Relaxed structures: Au(111) on SrF2(111) (fluorite structure)

The metal film is strained to fit the substrate, and the learned potential PET-MAD placed it. DFT then relaxed the substrate's upper half and the film's two nearest planes, with the rest of the film rigid.

The substrate's slab alone (42 F and 21 Sr atoms), relaxed in r2SCAN+rVV10:
63
Lattice="-10.1882 3.5293 0 -8.1506 -7.0586 0 0 0 29.0123" pbc="T T F"
F -12.219 -4.706 5.5
F -8.144 -4.706 5.5
F -14.257 -1.177 5.5
F -10.181 -1.177 5.5
F -6.106 -1.177 5.5
F -2.031 -1.177 5.5
F -8.144 2.352 5.5
Sr -10.184 -5.882 6.324
Sr -16.297 -2.353 6.324
Sr -12.222 -2.353 6.324
Sr -8.146 -2.353 6.324
Sr -4.071 -2.353 6.324
Sr -10.184 1.176 6.324
Sr -6.109 1.176 6.324
F -18.333 -3.529 7.173
F -14.258 -3.529 7.173
F -10.183 -3.529 7.173
F -6.107 -3.529 7.173
F -12.22 0.001 7.173
F -8.145 0.001 7.173
F -4.07 0.001 7.173
F -10.187 -5.883 8.812
F -16.3 -2.354 8.812
F -12.224 -2.354 8.812
F -8.149 -2.354 8.812
F -4.074 -2.354 8.812
F -10.187 1.176 8.812
F -6.111 1.176 8.812
Sr -14.263 -3.529 9.662
Sr -10.188 -3.529 9.662
Sr -6.113 -3.529 9.662
Sr -12.226 0 9.662
Sr -8.151 0 9.662
Sr -4.075 0 9.662
Sr 0 0 9.662
F -12.225 -4.706 10.514
F -8.149 -4.706 10.514
F -14.262 -1.176 10.514
F -10.187 -1.176 10.514
F -6.112 -1.176 10.514
F -2.036 -1.176 10.514
F -8.149 2.353 10.514
F -14.262 -3.533 12.153
F -10.187 -3.533 12.153
F -6.111 -3.533 12.153
F -12.224 -0.004 12.153
F -8.149 -0.004 12.153
F -4.074 -0.004 12.153
F -10.187 3.525 12.153
Sr -12.226 -4.708 13.002
Sr -8.151 -4.708 13.002
Sr -14.264 -1.179 13.002
Sr -10.189 -1.179 13.002
Sr -6.114 -1.179 13.002
Sr -2.038 -1.179 13.002
Sr -8.151 2.35 13.002
F -10.188 -5.885 13.824
F -16.301 -2.355 13.824
F -12.226 -2.355 13.824
F -8.15 -2.355 13.824
F -4.075 -2.355 13.824
F -10.188 1.174 13.824
F -6.113 1.174 13.824

The strained film alone (52 Au atoms), relaxed in r2SCAN+rVV10:
52
Lattice="-10.1882 3.5293 0 -8.1506 -7.0586 0 0 0 29.0123" pbc="T T F"
Au -9.446 -5.917 16.268
Au -4.744 -3.745 16.268
Au -7.722 -3.473 16.268
Au -10.7 -3.202 16.268
Au -13.678 -2.93 16.268
Au -16.657 -2.659 16.268
Au -3.02 -1.301 16.268
Au -5.998 -1.03 16.268
Au -8.976 -0.758 16.268
Au -11.954 -0.487 16.268
Au -4.274 1.413 16.268
Au -7.252 1.685 16.268
Au -10.23 1.957 16.268
Au -8.035 -6.91 18.554
Au -6.311 -4.467 18.554
Au -9.289 -4.196 18.554
Au -12.267 -3.924 18.554
Au -15.245 -3.653 18.554
Au -4.587 -2.024 18.554
Au -7.565 -1.752 18.554
Au -10.543 -1.481 18.554
Au -13.521 -1.209 18.554
Au -2.863 0.42 18.554
Au -5.841 0.691 18.554
Au -8.819 0.963 18.554
Au -11.797 1.234 18.554
Au -7.875 -5.188 20.812
Au -10.853 -4.916 20.812
Au -13.832 -4.645 20.812
Au -6.151 -2.744 20.812
Au -9.129 -2.473 20.812
Au -12.107 -2.201 20.812
Au -15.085 -1.93 20.812
Au -1.449 -0.573 20.812
Au -4.427 -0.301 20.812
Au -7.405 -0.029 20.812
Au -10.383 0.242 20.812
Au -13.361 0.513 20.812
Au -8.659 2.685 20.812
Au -9.443 -5.912 23.18
Au -4.741 -3.74 23.18
Au -7.719 -3.468 23.18
Au -10.697 -3.197 23.18
Au -13.675 -2.925 23.18
Au -16.653 -2.654 23.18
Au -3.016 -1.296 23.18
Au -5.995 -1.025 23.18
Au -8.973 -0.753 23.18
Au -11.951 -0.482 23.18
Au -4.27 1.418 23.18
Au -7.248 1.69 23.18
Au -10.227 1.961 23.18
